Relaxed structures: VPd5Au2

Films of VPd5Au2 with (100) faces were cut to different thicknesses. Each has the bulk's composition, and bare surfaces. Indices refer to the conventional cell of the ordered crystal (I4/mmm). On the tetragonal axes of the simpler crystal in which V and Pd aren't told apart, (100) is of the type {110}. The in-plane lattice was held at the bulk's, and all atoms relaxed.

The (100) surface of VPd5Au2 (I4/mmm), 3.9 Å film, relaxed in PBEsol:
16
Lattice="15.3955 0.0001 0 0 3.9346 0 0 0 14.9682" pbc="T T F"
Pd 0 1.967 5.961
Pd 2.026 0 6.294
Pd 13.369 0 6.294
Au 3.963 1.967 6.498
Au 11.433 1.967 6.498
Pd 6.171 0 6.789
Pd 9.224 0 6.789
V 0 0 7.491
V 7.698 1.967 7.477
Pd 1.526 1.967 8.179
Pd 13.869 1.967 8.18
Au 3.735 0 8.47
Au 11.661 0 8.47
Pd 5.671 1.967 8.675
Pd 9.724 1.967 8.674
Pd 7.698 0 9.007

The (100) surface of VPd5Au2 (I4/mmm), 5.9 Å film, spin-polarized, relaxed in PBEsol:
24
Lattice="15.3955 0 0 0 3.9346 0 0 0 16.9355" pbc="T T F"
Pd 5.994 0 6.444
Pd 9.402 0 6.444
Au 3.905 1.967 6.415
Au 11.491 1.967 6.415
Pd 1.851 0 6.621
Pd 13.544 0 6.621
Pd 0 1.967 6.696
V 7.698 1.967 6.725
V 0 0 8.468
Au 3.941 0 8.468
Pd 7.698 0 8.468
Au 11.454 0 8.468
Pd 1.965 1.967 8.468
Pd 5.867 1.967 8.468
Pd 9.529 1.967 8.468
Pd 13.431 1.967 8.468
Pd 0 1.967 10.24
V 7.698 1.967 10.211
Pd 1.851 0 10.315
Pd 13.544 0 10.315
Pd 5.994 0 10.491
Pd 9.402 0 10.491
Au 3.905 1.967 10.52
Au 11.491 1.967 10.52

The (100) surface of VPd5Au2 (I4/mmm), 7.9 Å film, spin-polarized, relaxed in PBEsol:
32
Lattice="15.3955 0 0 0 3.9346 0 0 0 18.9028" pbc="T T F"
Au 4.026 1.967 6.415
Au 11.37 1.967 6.415
Pd 1.948 0 6.491
Pd 6.143 0 6.54
Pd 9.252 0 6.54
Pd 13.447 0 6.491
Pd 0 1.967 6.509
V 7.698 1.967 6.979
V 0 0 8.152
Pd 1.915 1.967 8.332
Pd 13.481 1.967 8.332
Au 3.951 0 8.411
Au 11.445 0 8.411
Pd 5.883 1.967 8.6
Pd 9.512 1.967 8.6
Pd 7.698 0 8.722
Pd 0 1.967 10.18
Pd 1.814 0 10.303
Pd 13.581 0 10.303
Au 3.747 1.967 10.492
Au 11.649 1.967 10.492
Pd 5.783 0 10.57
Pd 9.613 0 10.57
V 7.698 1.967 10.751
V 0 0 11.924
Pd 7.698 0 12.394
Pd 1.555 1.967 12.363
Pd 5.75 1.967 12.412
Pd 9.646 1.967 12.412
Pd 13.841 1.967 12.363
Au 3.672 0 12.488
Au 11.723 0 12.488

The (100) surface of VPd5Au2 (I4/mmm), 9.8 Å film, spin-polarized, relaxed in PBEsol:
40
Lattice="15.3955 0 0 0 3.9346 0 0 0 20.8701" pbc="T T F"
Au 3.901 1.967 6.418
Au 11.494 1.967 6.418
Pd 6.04 0 6.456
Pd 9.355 0 6.456
Pd 1.87 0 6.591
Pd 13.525 0 6.591
Pd 0 1.967 6.6
V 7.698 1.967 6.772
V 0 0 8.361
Au 3.899 0 8.409
Au 11.496 0 8.409
Pd 1.839 1.967 8.481
Pd 5.874 1.967 8.467
Pd 9.521 1.967 8.467
Pd 13.557 1.967 8.481
Pd 7.698 0 8.553
Pd 1.788 0 10.435
Pd 5.835 0 10.435
Pd 9.561 0 10.435
Pd 13.608 0 10.435
Pd 0 1.967 10.435
Au 3.804 1.967 10.435
V 7.698 1.967 10.435
Au 11.592 1.967 10.435
Pd 7.698 0 12.318
Pd 1.839 1.967 12.389
Pd 5.874 1.967 12.403
Pd 9.521 1.967 12.403
Pd 13.557 1.967 12.389
V 0 0 12.509
Au 3.899 0 12.461
Au 11.496 0 12.461
V 7.698 1.967 14.099
Pd 1.87 0 14.279
Pd 13.525 0 14.279
Pd 0 1.967 14.27
Pd 6.04 0 14.414
Pd 9.355 0 14.414
Au 3.901 1.967 14.452
Au 11.494 1.967 14.452
